Relaxed structures from a DFT study of the aqueous cleavage of the Si-O bond of SiF3-OGe(OH)3 (a cluster model of SiGe's oxide) by OH⁻; 3 further explicit waters

They can include metastable forms and fragments. Learned potentials proposed many of the starting structures.

The reactants' complex (3 F, 1 Ge, 10 H, 8 O and 1 Si atoms, charge -1, singlet), relaxed in B3LYP-D4 in a continuum of water:
23
pbc="F F F"
O -2.791 0.112 -0.017
Ge -1.141 0.765 -0.05
O -0.172 0.432 -1.427
O -1.357 2.458 0.431
O -0.323 -0.01 1.413
Si 0.797 -1.063 1.738
F 1.296 -0.924 3.242
F 0.32 -2.574 1.583
F 2.103 -0.936 0.835
O -0.145 -2.153 -1.918
O 1.136 3.578 0.382
O -2.477 -2.558 -0.562
O 2.187 1.561 -1.128
H -2.766 -0.862 -0.207
H -0.096 -1.16 -1.745
H -0.481 2.927 0.437
H 0.662 -2.525 -1.534
H 1.536 3.557 1.265
H 1.601 2.865 -0.129
H -1.599 -2.504 -1.022
H -2.298 -3.028 0.267
H 1.303 1.094 -1.267
H 2.705 0.947 -0.586

The products' complex (3 F, 1 Ge, 10 H, 8 O and 1 Si atoms, charge -1, singlet), relaxed in B3LYP-D4 in a continuum of water:
23
pbc="F F F"
O -1.542 1.339 -0.251
Ge -2.129 -0.307 -0.629
O -3.805 -0.216 -1.2
O -2.042 -1.315 0.826
O -1.308 -0.989 -2.033
Si 1.551 0.065 1.758
F 2.724 -1.158 1.903
F 0.349 1.305 1.692
F 2.294 0.912 2.949
O 2.005 0.329 0.182
O 0.325 -1.013 2.158
O 0.799 2.123 -1.516
O 1.251 -1.694 -1.513
H -0.967 1.344 0.549
H -4.394 0.219 -0.562
H -1.193 -1.187 1.325
H 1.565 1.058 -0.32
H 0.644 -1.913 2.32
H 1.617 -0.988 -0.926
H 0.933 3.065 -1.334
H -0.124 1.939 -1.227
H 1.81 -1.681 -2.305
H -0.361 -1.238 -1.847

An intermediate (3 F, 1 Ge, 10 H, 8 O and 1 Si atoms, charge -1, singlet), relaxed in B3LYP-D4 in a continuum of water:
23
pbc="F F F"
O 1.725 3.018 0.075
Ge 0.389 1.849 -0.001
O -0.775 2.623 -1.077
O -0.249 1.583 1.633
O 0.855 0.297 -0.712
Si 1.957 -0.84 -0.217
F 3.239 -1.14 -1.19
F 1.071 -2.049 -1.054
F 2.898 0.34 0.619
O -0.987 -1.037 1.89
O 1.745 -1.713 1.195
O -2.703 0.804 -1.629
O -1.654 -1.611 -0.779
H 2.524 2.58 0.416
H -3.486 0.939 -1.073
H -0.572 0.649 1.752
H -1.386 -1.259 1.019
H 2.212 -1.335 1.954
H -0.716 -1.794 -0.997
H -0.086 -1.414 1.821
H -1.52 1.996 -1.288
H -2.339 -0.07 -1.346
H -2.141 -2.416 -1.012

An intermediate (3 F, 1 Ge, 10 H, 8 O and 1 Si atoms, charge -1, singlet), relaxed in B3LYP-D4 in a continuum of water:
23
pbc="F F F"
O 0.395 0.399 2.33
Ge 1.466 0.375 0.912
O 2.164 1.992 0.665
O 2.766 -0.756 1.367
O 0.637 -0.199 -0.524
Si -0.325 0.628 -1.731
F 0.827 0.45 -2.947
F -1.416 1.405 -2.786
F -1.068 -0.848 -2.091
O 0.225 2.179 -1.162
O -1.747 -1.159 1.477
O -1.816 0.78 -0.368
O -0.1 -2.77 0.046
H -0.407 -0.151 2.17
H 1.591 2.379 -0.045
H 3.447 -0.833 0.679
H -0.112 2.916 -1.688
H -1.263 -1.911 1.049
H -2.532 -1.529 1.907
H -1.851 0.043 0.305
H -1.725 1.6 0.143
H 0.211 -1.893 -0.295
H 0.633 -3.098 0.588

An intermediate (3 F, 1 Ge, 10 H, 8 O and 1 Si atoms, charge -1, singlet), relaxed in B3LYP-D4 in a continuum of water:
23
pbc="F F F"
O 1.644 1.747 1.682
Ge 1.886 0.189 0.88
O 3.185 0.122 -0.326
O 2.293 -0.843 2.264
O 0.421 -0.454 0.063
Si -0.222 0.464 -1.557
F 1.233 -0.148 -2.284
F -0.647 1.197 -3.018
F -0.99 -0.988 -1.934
O 0.681 1.83 -0.938
O -3.29 -0.659 0.607
O -1.651 0.961 -0.702
O -1.133 -2.099 1.305
H 1.246 2.332 1.008
H 2.764 0.037 -1.208
H 2.567 -1.734 1.996
H 1.329 2.171 -1.569
H -2.01 -1.66 1.128
H -3.868 -1.09 -0.04
H -2.714 -0.035 0.077
H -1.542 1.822 -0.276
H -0.175 -1.103 0.578
H -1.008 -2.059 2.265

An intermediate (3 F, 1 Ge, 10 H, 8 O and 1 Si atoms, charge -1, singlet), relaxed in B3LYP-D4 in a continuum of water:
23
pbc="F F F"
O 2.699 -1.034 0.398
Ge 1.588 0.341 0.171
O 1.017 1.008 1.631
O 2.295 1.578 -0.907
O 0.183 -0.371 -0.818
Si -0.29 -2.13 -1.24
F -0.651 -3.663 -1.799
F -1.331 -1.46 -2.301
F 1.271 -2.316 -1.7
O -0.966 -0.655 2.28
O -0.762 -2.469 0.284
O -0.848 2.831 1.21
O -1.668 1.41 -0.927
H 2.752 -1.592 -0.397
H -0.089 2.198 1.398
H 2.637 1.198 -1.733
H -1.79 -0.157 2.168
H -0.805 -1.752 0.972
H -2.544 1.043 -0.732
H -0.237 0.011 2.103
H -0.43 3.674 0.978
H -1.445 1.998 -0.153
H -0.586 0.307 -0.887
